Computed properties of Ba2Mg2As2O (I4/mmm)

Ba2Mg2As2O was built from Ba2Ca2As2O (I4/mmm; itself a constructed crystal) by replacing Ca by Mg.

Method
VASP relaxed the cell in r2SCAN, with PBE PAW potentials (O, Mg, As, Ba_sv_GW), a 520 eV cutoff, Gaussian smearing of 0.1 eV. That geometry also served for the hybrid HSE06 (VASP). A copy was also relaxed with PBEsol (VASP) and the machine-learned potential MACE-MPA-0.

Computing times, on virtual CPUs of a shared Intel Xeon server
Method | k-points | One run
r2SCAN (VASP) | 9×9×9 | not given
r2SCAN (GPAW) | 9×9×9 | 28 min on 8 CPUs
PBEsol (VASP) | 9×9×9 | not given
MS-PBEl (VASP) | 9×9×9 | not given
SCAN0 (VASP) | 5×5×5 | not given
HSE06 (VASP) | 8×8×8 | not given
MACE-MPA-0 | n/a | under 1 s on 1 CPU
One run is the wall time to compute the 7-atom cell from scratch, at fixed geometry with those k-points, plus any analysis of its bands, orbitals and charges, which differs between methods. HSE06 (VASP) takes its exact exchange from every second k-point along each axis.

Structure
{"space_group": "I4/mmm (No. 139)", "abc_angstrom": [4.425, 4.425, 16.897], "angles": [90, 90, 90], "sites": [["O", "2a", 0, 0, 0], ["Mg", "4c", 0, 0.5, 0], ["As", "4e", 0, 0, 0.3878], ["Ba", "4e", 0, 0, 0.1621]]}

Ba has 5 As at 3.24 to 3.81 and 1 O at 2.74 Å; Mg has 4 As at 2.91 and 2 O at 2.21 Å.

Stability
At 0 K, MACE-MPA-0 finds no imaginary vibration in a supercell of 28 atoms.

Properties
Band gap (eV): r2SCAN gives 0.68, HSE06 gives 0.96, PBEsol gives 0.23
Formation energy (eV/atom): r2SCAN gives −1.641, PBEsol gives −1.480, MACE-MPA-0 gives −1.425
Volume per atom (Å³): r2SCAN gives 23.64, PBEsol gives 23.07, MACE-MPA-0 gives 23.90
Bulk modulus (GPa): MACE-MPA-0 gives 34
Harmonic-mean electron mass (m_e): r2SCAN gives 0.222
Harmonic-mean hole mass (m_e): r2SCAN gives 0.52

In r2SCAN the gap is indirect; the valence edge is mainly As p; the conduction edge is mainly Ba d and Mg s. SCAN0 typically makes a semiconductor's gap 0.7 eV too wide. The hybrid SCAN0 in the program VASP disagrees on the band gap, giving 1.79 eV.